Relaxed structures: Ia-3 Pr2O3(110) on Pnma GdScO3(001)

1 cell of Pr2O3(110) on 2 of GdScO3(001), with [1-1-1] along [110]; the film is strained by +2.4% and −0.3% in the plane and −1.2% along its normal. The learned potential PET-MAD placed the film on the substrate, for up to three pairs of terminations. DFT then relaxed up to 6 Å on each side of the interface, with the rest of the substrate held and the rest of the film rigid, and the same atoms of each slab alone.

The interface (28 Gd, 144 O, 40 Pr and 28 Sc atoms), relaxed in r2SCAN+rVV10:
240
Lattice="5.7402 7.9097 0 -5.7402 7.9097 0 0 0 50.4" pbc="T T F"
O 2.091 3.765 6.544
O -3.645 8.096 6.55
O 2.095 8.096 6.55
O 2.091 11.675 6.544
O 0.332 5.931 6.804
O 0.332 13.841 6.804
Sc 0.225 3.996 7.32
Gd -3.134 5.934 7.324
Gd 2.606 5.934 7.324
Sc -5.515 7.867 7.326
Sc 0.225 7.867 7.326
Gd -2.65 9.889 7.275
Gd 3.09 9.889 7.275
Sc 0.225 11.906 7.32
O -0.372 1.976 7.595
O -0.372 9.886 7.595
O -1.661 4.5 8.389
O -1.657 7.359 8.39
O 4.083 7.359 8.39
O -1.661 12.41 8.389
O 1.089 4.39 9.077
O -4.645 7.461 9.075
O 1.095 7.461 9.075
O 1.089 12.3 9.077
O -3.209 9.886 9.345
O 2.531 9.886 9.345
Gd -0.365 5.927 9.857
Gd -0.365 13.837 9.857
Sc -2.831 3.97 10.018
Sc -2.829 7.892 10.019
Sc 2.911 7.892 10.019
Sc -2.831 11.88 10.018
Gd 0.374 1.979 10.132
Gd 0.374 9.889 10.132
O -2.533 5.932 10.723
O 3.208 5.932 10.723
O -1.118 3.38 11.061
O -1.118 8.488 11.062
O 4.622 8.488 11.062
O -1.118 11.29 11.061
O 1.757 3.443 11.676
O -3.984 8.422 11.676
O 1.757 8.422 11.676
O 1.757 11.352 11.676
O 0.299 5.932 12.037
O 0.299 13.842 12.037
Gd -2.512 9.887 12.617
Gd 3.228 9.887 12.617
Sc 0 0 12.717
Sc 0 3.955 12.717
Sc 0 7.91 12.717
Sc 0 11.864 12.717
Gd -3.228 5.932 12.816
Gd 2.512 5.932 12.816
O -0.299 1.977 13.397
O -0.299 9.887 13.397
O -1.757 4.467 13.758
O -1.757 7.398 13.758
O 3.983 7.398 13.758
O -1.757 12.376 13.758
O 1.113 4.467 14.402
O -4.627 7.398 14.402
O 1.113 7.398 14.402
O 1.113 12.376 14.402
O -3.17 9.887 14.763
O 2.571 9.887 14.763
Gd -0.358 5.932 15.343
Gd -0.358 13.842 15.343
Sc -2.87 3.955 15.443
Sc 2.87 3.955 15.443
Sc -2.87 7.91 15.443
Sc 2.87 7.91 15.443
Gd 0.358 1.977 15.542
Gd 0.358 9.887 15.542
O -2.571 5.932 16.123
O 3.17 5.932 16.123
O -1.113 3.443 16.484
O -1.113 8.422 16.484
O 4.627 8.422 16.484
O -1.113 11.353 16.484
O 1.757 3.443 17.127
O -3.984 8.422 17.127
O 1.757 8.422 17.127
O 1.757 11.352 17.127
O 0.299 5.932 17.488
O 0.299 13.842 17.488
Gd -2.512 9.887 18.069
Gd 3.228 9.887 18.069
Sc 0 0 18.168
Sc 0 3.955 18.168
Sc 0 7.91 18.168
Sc 0 11.864 18.168
Gd -3.228 5.932 18.268
Gd 2.512 5.932 18.268
O -0.299 1.977 18.848
O -0.299 9.887 18.848
O -1.757 4.467 19.209
O -1.757 7.398 19.209
O 3.983 7.398 19.209
O -1.757 12.376 19.209
O 1.166 7.328 19.775
O 1.15 12.423 19.808
O 1.116 4.43 19.881
O -4.618 7.419 19.875
O -3.123 9.893 20.248
O 2.554 9.906 20.251
Gd -0.363 5.951 20.786
Sc 2.83 7.898 20.829
Sc 2.842 11.894 20.843
Gd -0.388 13.818 20.813
Sc -2.842 7.929 20.926
Gd 0.41 1.975 21.001
Gd 0.329 9.944 21.003
Sc -2.85 11.868 20.968
O -2.576 5.904 21.612
O 3.118 5.988 21.615
O -0.912 8.168 21.626
O -0.937 11.653 21.712
O -1.112 3.481 21.89
O 4.616 8.375 21.882
O 1.788 3.412 22.622
O -3.928 8.392 22.619
O 1.721 8.447 22.554
O 1.742 11.412 22.628
O 0.271 5.931 23.111
O 0.296 13.818 23.138
Gd 3.317 9.918 23.294
Sc -5.7 7.88 23.542
Sc -0.24 7.947 23.484
Sc 0.038 3.959 23.57
Sc -0.306 11.858 23.641
Gd -3.217 5.62 23.697
Gd 2.499 6.387 23.753
O -0.06 1.973 23.862
O -0.88 9.884 23.92
Gd -3.151 9.879 24.186
O -1.842 4.032 24.643
O -1.897 7.269 24.637
O -1.962 12.614 24.578
O 3.959 7.889 24.691
O 0.976 7.714 25.198
O -4.856 7.797 25.505
O 0.69 11.973 25.584
O 0.829 3.944 25.667
Pr -0.511 5.965 25.997
Pr -0.519 1.898 26.136
Pr -0.683 13.918 26.125
Pr -0.289 9.592 26.245
O -2.558 9.871 26.45
Pr -3.373 7.787 27.492
O 3.43 9.885 27.537
O -2.154 5.689 27.566
O -0.412 7.673 27.595
O 3.215 5.988 27.653
Pr 2.075 11.894 27.73
Pr 2.199 3.755 27.783
O 0.778 1.716 28.022
O 0.636 13.903 28.077
Pr 2.021 8.016 28.152
O 0.639 10.182 28.291
O 0.66 4.241 29.581
O -2.014 11.616 29.605
Pr -0.831 2.212 29.659
Pr -1.1 5.993 29.724
O -2.533 7.999 29.676
Pr -1.07 13.808 29.802
O -2.456 3.9 29.919
O 3.667 8.069 29.915
O 0.662 7.533 30.071
Pr -0.752 9.588 30.059
O 0.652 13.921 31.461
O 0.529 1.819 31.564
Pr 2.101 3.745 31.553
O 0.949 10.053 31.677
Pr -3.621 7.926 31.781
Pr 2.12 7.923 31.781
O 3.293 5.793 31.885
O -2.032 6.121 32
Pr 2.135 12.108 32.011
O -2.152 9.833 32.099
Pr -0.733 14.076 33.511
O 0.934 4.064 33.588
O 0.514 7.699 33.566
O 3.593 8.231 33.68
Pr -0.416 9.879 33.735
Pr -0.426 1.962 33.751
O -2.148 3.645 33.807
O -4.804 7.821 33.904
O 0.523 12.096 33.913
Pr -0.766 5.702 33.973
O -2.146 9.977 35.384
O 3.705 5.773 35.479
Pr 2.098 7.679 35.461
O -2.442 6.112 35.6
Pr 2.118 3.97 35.702
Pr 2.118 11.886 35.701
O 0.948 9.743 35.803
O 0.532 2.167 35.921
Pr -3.6 8.173 35.939
O 0.644 5.873 36.017
Pr -0.736 10.148 37.425
O -2.025 3.753 37.487
O 3.301 8.024 37.5
O 0.647 12.205 37.596
Pr -1.085 5.972 37.665
O -5.097 7.615 37.721
Pr -1.081 13.886 37.652
O -2.016 8.153 37.836
O -2.431 11.788 37.815
Pr -0.769 1.773 37.891
O 0.649 5.992 39.345
O 0.534 9.749 39.427
Pr 2.106 11.668 39.435
O 0.915 2.149 39.597
Pr -3.649 7.93 39.648
Pr 2.119 7.941 39.643
O -2.461 5.805 39.719
Pr 2.115 4.202 39.848
O 3.706 6.125 39.89
O 3.603 9.848 39.957
Pr -0.805 6.155 41.421
O -5.193 7.718 41.528
O -2.171 8.209 41.527
O 0.864 11.998 41.477
Pr -0.485 9.912 41.626
Pr -0.448 1.987 41.742
O 0.921 7.863 41.772
O -2.218 11.612 41.812
O 0.577 4.2 41.875
Pr -0.84 13.721 42.025
O -2.141 5.708 43.241
O 3.427 9.837 43.171
Pr -3.654 7.635 43.345
Pr 2.084 3.962 43.538
O 3.013 6.114 43.537
Pr 2.014 11.905 43.496
O 1.238 1.887 43.616
Pr 2.001 8.229 43.75
O 0.509 10.009 43.728
O 0.695 13.779 43.797

The strained slab of Ia-3 Pr2O3(110) alone (60 O and 40 Pr atoms), relaxed in r2SCAN+rVV10:
100
Lattice="5.7402 7.9097 0 -5.7402 7.9097 0 0 0 32" pbc="T T F"
Pr -0.711 6.226 7.05
O 0.981 11.845 7.039
O -5.443 7.717 7.081
O -2.019 8.154 7.164
Pr -0.385 1.96 7.299
O 0.368 4.148 7.314
Pr -0.359 9.88 7.288
O 0.866 7.699 7.448
O -1.934 11.486 7.519
Pr -0.622 13.502 7.471
Pr -3.619 7.687 8.741
O 3.617 9.92 8.738
O -2.001 5.755 8.867
Pr 2.125 4.021 8.995
O 3.338 6.095 9.022
Pr 2.148 11.836 9.072
O 0.924 1.844 9.156
Pr 2.148 8.105 9.371
O 0.57 10.042 9.391
O 0.658 13.699 9.398
Pr -0.728 2.225 10.879
O -2.485 8.004 10.883
O -2.045 11.638 10.909
O 0.626 4.272 11.025
Pr -1.1 5.936 11.08
O 0.64 7.564 11.15
Pr -1.102 13.81 11.091
O -2.417 3.828 11.234
O 3.741 8.131 11.268
Pr -0.789 9.645 11.31
O 0.648 13.899 12.721
O 0.526 1.796 12.824
Pr 2.098 3.722 12.812
O 0.946 10.03 12.936
Pr -3.625 7.903 13.04
Pr 2.116 7.9 13.04
O 3.29 5.77 13.144
O -2.036 6.098 13.26
Pr 2.132 12.085 13.27
O -2.155 9.81 13.359
O 0.931 4.042 14.847
O 0.51 7.676 14.825
Pr -0.736 14.053 14.77
O 3.59 8.208 14.939
Pr -0.429 1.939 15.01
Pr -0.42 9.856 14.994
O -2.151 3.622 15.066
Pr -0.769 5.679 15.233
O -4.808 7.799 15.163
O 0.52 12.073 15.172
O -2.149 9.954 16.643
O 3.702 5.75 16.738
Pr 2.095 7.656 16.721
O -2.446 6.089 16.859
Pr 2.114 3.947 16.961
Pr 2.115 11.863 16.961
O 0.945 9.72 17.063
O 0.529 2.144 17.18
Pr -3.603 8.15 17.199
O 0.641 5.85 17.276
O -2.029 3.73 18.746
Pr -0.739 10.125 18.685
O 3.298 8.001 18.759
Pr -1.088 5.949 18.924
O 0.644 12.182 18.855
Pr -1.084 13.864 18.911
O -5.1 7.592 18.98
O -2.019 8.13 19.095
O -2.434 11.765 19.074
Pr -0.772 1.75 19.15
O 0.645 5.969 20.605
O 0.53 9.726 20.686
Pr 2.102 11.645 20.694
O 0.912 2.126 20.856
Pr -3.653 7.907 20.908
Pr 2.115 7.918 20.902
O -2.465 5.782 20.978
Pr 2.112 4.179 21.108
O 3.703 6.102 21.149
O 3.599 9.825 21.216
Pr -0.808 6.133 22.68
O 0.861 11.975 22.736
O -5.196 7.695 22.788
O -2.174 8.186 22.786
Pr -0.489 9.889 22.885
Pr -0.451 1.964 23.001
O 0.918 7.84 23.031
O 0.574 4.178 23.134
O -2.221 11.589 23.071
Pr -0.844 13.698 23.284
O 3.423 9.814 24.43
O -2.145 5.685 24.501
Pr -3.657 7.612 24.604
Pr 2.081 3.94 24.798
O 3.009 6.091 24.796
Pr 2.011 11.882 24.755
O 1.235 1.864 24.875
Pr 1.998 8.207 25.009
O 0.506 9.986 24.987
O 0.692 13.756 25.056

The interface (28 Gd, 144 O, 40 Pr and 28 Sc atoms), relaxed in r2SCAN+rVV10:
240
Lattice="5.7402 7.9097 0 -5.7402 7.9097 0 0 0 51.2" pbc="T T F"
O 2.091 3.765 6.616
O -3.645 8.096 6.621
O 2.095 8.096 6.621
O 2.091 11.675 6.616
O 0.332 5.931 6.876
O 0.332 13.841 6.876
Gd -2.65 9.889 7.347
Gd 3.09 9.889 7.347
Sc 0.225 3.996 7.392
Gd -3.134 5.934 7.396
Gd 2.606 5.934 7.396
Sc -5.515 7.867 7.398
Sc 0.225 7.867 7.398
Sc 0.225 11.906 7.392
O -0.372 1.976 7.667
O -0.372 9.886 7.667
O -1.661 4.5 8.46
O -1.657 7.359 8.462
O 4.083 7.359 8.462
O -1.661 12.41 8.46
O 1.089 4.39 9.149
O -4.645 7.461 9.147
O 1.095 7.461 9.147
O 1.089 12.3 9.149
O -3.209 9.886 9.417
O 2.531 9.886 9.417
Gd -0.365 5.927 9.929
Gd -0.365 13.837 9.929
Sc -2.831 3.97 10.09
Sc -2.829 7.892 10.091
Sc 2.911 7.892 10.091
Sc -2.831 11.88 10.09
Gd 0.374 1.979 10.204
Gd 0.374 9.889 10.204
O -2.533 5.932 10.795
O 3.208 5.932 10.795
O -1.118 3.38 11.133
O -1.118 8.488 11.134
O 4.622 8.488 11.134
O -1.118 11.29 11.133
O 1.757 3.443 11.748
O -3.984 8.422 11.748
O 1.757 8.422 11.748
O 1.757 11.352 11.748
O 0.299 5.932 12.109
O 0.299 13.842 12.109
Gd -2.512 9.887 12.689
Gd 3.228 9.887 12.689
Sc 0 0 12.789
Sc 0 3.955 12.789
Sc 0 7.91 12.789
Sc 0 11.864 12.789
Gd -3.228 5.932 12.888
Gd 2.512 5.932 12.888
O -0.299 1.977 13.469
O -0.299 9.887 13.469
O -1.757 4.467 13.83
O -1.757 7.398 13.83
O 3.983 7.398 13.83
O -1.757 12.376 13.83
O 1.113 4.467 14.474
O -4.627 7.398 14.474
O 1.113 7.398 14.474
O 1.113 12.376 14.474
O -3.17 9.887 14.835
O 2.571 9.887 14.835
Gd -0.358 5.932 15.415
Gd -0.358 13.842 15.415
Sc -2.87 3.955 15.515
Sc 2.87 3.955 15.515
Sc -2.87 7.91 15.515
Sc 2.87 7.91 15.515
Gd 0.358 1.977 15.614
Gd 0.358 9.887 15.614
O -2.571 5.932 16.195
O 3.17 5.932 16.195
O -1.113 3.443 16.555
O -1.113 8.422 16.555
O 4.627 8.422 16.555
O -1.113 11.353 16.555
O 1.757 3.443 17.199
O -3.984 8.422 17.199
O 1.757 8.422 17.199
O 1.757 11.352 17.199
O 0.299 5.932 17.56
O 0.299 13.842 17.56
Gd -2.512 9.887 18.141
Gd 3.228 9.887 18.141
Sc 0 0 18.24
Sc 0 3.955 18.24
Sc 0 7.91 18.24
Sc 0 11.864 18.24
Gd -3.228 5.932 18.34
Gd 2.512 5.932 18.34
O -0.299 1.977 18.92
O -0.299 9.887 18.92
O -1.757 4.467 19.281
O -1.757 7.398 19.281
O 3.983 7.398 19.281
O -1.757 12.376 19.281
O 1.149 4.463 19.916
O -4.588 7.399 19.901
O 1.154 7.381 19.901
O 1.152 12.389 19.893
O -3.151 9.902 20.319
O 2.581 9.874 20.309
Gd -0.368 5.932 20.846
Gd -0.387 13.844 20.845
Sc 2.858 11.825 20.947
Gd 0.399 1.999 21.029
Sc 2.856 3.971 21.032
Sc 2.856 7.89 21.012
Sc -2.881 7.953 20.963
Gd 0.386 9.875 21.045
O -2.591 5.932 21.576
O 3.164 5.932 21.702
O -0.981 3.65 21.774
O -0.99 8.213 21.791
O 4.777 8.255 21.762
O -0.975 11.534 21.787
O -4.005 8.392 22.731
O 1.666 8.431 22.677
O 1.707 11.388 22.673
O 1.701 3.441 22.759
O 0.3 13.853 23.249
O 0.292 5.925 23.264
Sc -0.217 3.915 23.528
Sc -0.192 7.932 23.532
Sc 5.55 7.993 23.518
Sc -0.174 11.813 23.531
Gd -3.199 5.944 23.611
Gd 2.549 5.897 23.95
Gd 2.863 9.865 24.054
O -0.477 2.014 24.207
Gd -2.744 9.892 24.15
O -0.375 9.859 24.17
O 3.758 7.692 24.425
O -2.071 4.233 24.504
O -2.006 7.61 24.537
O -1.925 12.068 24.515
O 2.475 5.954 26.309
O 2.498 9.797 26.255
O -2.823 9.921 26.395
Pr -1.559 3.631 26.726
Pr 4.065 7.822 26.776
Pr -1.7 7.806 26.872
Pr -1.782 12.103 26.909
O -0.648 5.73 27.012
O -0.211 13.932 26.97
O -0.405 1.803 27.4
Pr 1.164 6.103 28.374
O -3.31 7.604 28.467
O 2.806 11.899 28.526
O -0.217 8.209 28.604
Pr -4.226 9.807 28.608
Pr 1.514 9.854 28.577
O -0.243 11.456 28.724
O 2.436 4.101 28.757
O 2.815 7.785 28.783
Pr 1.097 13.527 28.86
O -0.203 2.002 30.347
O -0.11 5.697 30.4
Pr -1.707 7.588 30.418
O -0.568 13.944 30.512
Pr -1.707 3.892 30.65
Pr -1.704 11.79 30.615
O -2.874 9.657 30.713
Pr 4.033 8.117 30.842
O 2.417 10.004 30.811
O -3.181 5.812 30.949
Pr 1.171 2.156 32.35
O -0.532 7.941 32.424
O -0.118 11.581 32.411
O 2.554 4.213 32.521
Pr 0.826 5.894 32.577
O 2.551 7.533 32.646
Pr 0.823 13.799 32.59
O -0.524 3.796 32.74
O -0.108 0.161 32.76
Pr 1.138 9.601 32.815
O -3.181 5.929 34.225
O -3.304 9.646 34.328
Pr -1.732 11.572 34.316
O 2.856 9.97 34.44
Pr -1.714 7.844 34.544
Pr 4.027 7.841 34.544
O -0.54 13.62 34.648
Pr -1.698 4.116 34.774
O -0.125 6.038 34.764
O -0.245 9.751 34.863
O 2.421 7.617 36.33
Pr 1.174 13.994 36.274
O 2.842 3.982 36.352
O 5.5 8.148 36.443
Pr -4.259 9.789 36.514
Pr 1.491 9.797 36.498
O -0.241 3.562 36.57
Pr 1.141 5.62 36.737
O -2.897 7.739 36.667
O 2.43 12.013 36.676
O -0.239 9.895 38.147
Pr 4.005 7.597 38.225
O -0.128 13.6 38.242
O -0.535 6.03 38.363
Pr -1.715 3.893 38.465
Pr -1.716 11.798 38.465
O 2.856 9.661 38.567
Pr -1.693 8.091 38.703
O -3.301 9.995 38.685
O 2.551 5.79 38.78
Pr 1.142 10.044 40.239
O -0.108 3.682 40.285
O 5.232 7.958 40.296
O 2.551 12.119 40.368
Pr 0.836 13.78 40.439
Pr 0.845 5.89 40.458
O -3.195 7.554 40.516
O -0.14 8.059 40.628
O -0.559 11.704 40.639
Pr 1.176 1.691 40.651
Pr -1.696 3.721 42.207
O 2.556 5.98 42.173
O 2.466 9.693 42.185
O -2.948 9.935 42.436
O -0.461 5.709 42.537
Pr -1.716 7.781 42.545
Pr 4.052 7.869 42.461
O -0.089 13.942 42.677
O -0.205 1.885 42.837
Pr -1.701 11.993 42.773
O -0.046 8.21 44.045
O -2.989 4.124 44.119
Pr 1.271 6.184 44.148
O -3.492 7.658 44.281
Pr -4.253 9.842 44.348
Pr 1.511 9.834 44.304
O -0.125 11.57 44.383
O 2.186 4.046 44.487
O 2.873 7.84 44.49
Pr 1.17 13.516 44.557

The strained slab of Ia-3 Pr2O3(110) alone (60 O and 40 Pr atoms), relaxed in r2SCAN+rVV10:
100
Lattice="5.7402 7.9097 0 -5.7402 7.9097 0 0 0 32" pbc="T T F"
O 2.608 5.996 6.959
O 2.439 9.736 7.032
Pr -1.764 3.575 7.112
O -2.565 9.983 7.193
O -0.771 5.703 7.301
Pr 3.931 7.842 7.331
Pr -1.738 7.865 7.332
Pr -1.762 12.145 7.494
O -0.222 14.038 7.563
O -0.366 1.961 7.662
Pr 1.085 6.072 8.747
O -3.277 7.623 8.937
O -0.278 8.157 9.018
Pr -4.21 9.852 9.042
O 2.845 11.892 9.019
Pr 1.464 9.85 9.145
O 2.442 4.149 9.276
O 2.793 7.762 9.325
O -0.238 11.518 9.265
Pr 1.106 13.555 9.38
O -0.21 1.998 10.8
O -0.11 5.711 10.875
Pr -1.715 7.599 10.905
O -0.552 13.961 11.034
Pr -1.688 3.897 11.133
Pr -1.722 11.823 11.131
O -2.881 9.677 11.189
O 2.437 10.019 11.346
O -3.172 5.833 11.446
Pr 4.031 8.118 11.355
Pr 1.17 2.16 12.848
O -0.533 7.946 12.922
O -0.119 11.585 12.909
O 2.553 4.218 13.018
Pr 0.825 5.899 13.074
O 2.55 7.537 13.143
Pr 0.822 13.803 13.087
O -0.525 3.8 13.237
O -0.109 0.165 13.258
Pr 1.137 9.605 13.313
O -3.182 5.934 14.722
O -3.305 9.651 14.825
Pr -1.733 11.577 14.814
O 2.855 9.975 14.938
Pr -1.715 7.849 15.042
Pr 4.026 7.845 15.042
O -0.541 13.624 15.145
Pr -1.699 4.12 15.271
O -0.126 6.043 15.261
O -0.246 9.755 15.36
O 2.841 3.987 16.849
O 2.42 7.621 16.827
Pr 1.173 13.998 16.771
O 5.499 8.153 16.941
Pr -4.26 9.794 17.012
Pr 1.49 9.801 16.996
O -0.242 3.567 17.067
Pr 1.14 5.625 17.234
O -2.898 7.744 17.165
O 2.429 12.018 17.174
O -0.24 9.899 18.645
Pr 4.004 7.602 18.722
O -0.129 13.605 18.74
O -0.536 6.034 18.861
Pr -1.716 3.898 18.962
Pr -1.717 11.802 18.963
O 2.855 9.665 19.064
Pr -1.694 8.095 19.2
O -3.302 9.999 19.182
O 2.55 5.795 19.278
Pr 1.141 10.049 20.737
O -0.109 3.687 20.782
O 5.231 7.962 20.793
O 2.55 12.124 20.866
Pr 0.835 13.785 20.936
Pr 0.844 5.895 20.956
O -3.196 7.558 21.014
Pr 1.175 1.695 21.148
O -0.141 8.063 21.125
O -0.56 11.708 21.136
Pr -1.697 3.726 22.704
O 2.555 5.985 22.67
O 2.466 9.697 22.682
O -2.949 9.939 22.933
O -0.462 5.714 23.034
Pr -1.717 7.786 23.042
Pr 4.051 7.874 22.958
O -0.09 13.947 23.175
O -0.206 1.89 23.334
Pr -1.702 11.998 23.27
O -0.047 8.215 24.543
O -2.99 4.128 24.616
Pr 1.27 6.188 24.645
O -3.493 7.662 24.779
Pr -4.254 9.846 24.846
Pr 1.51 9.839 24.802
O -0.126 11.574 24.88
O 2.185 4.051 24.985
O 2.872 7.845 24.988
Pr 1.169 13.521 25.055
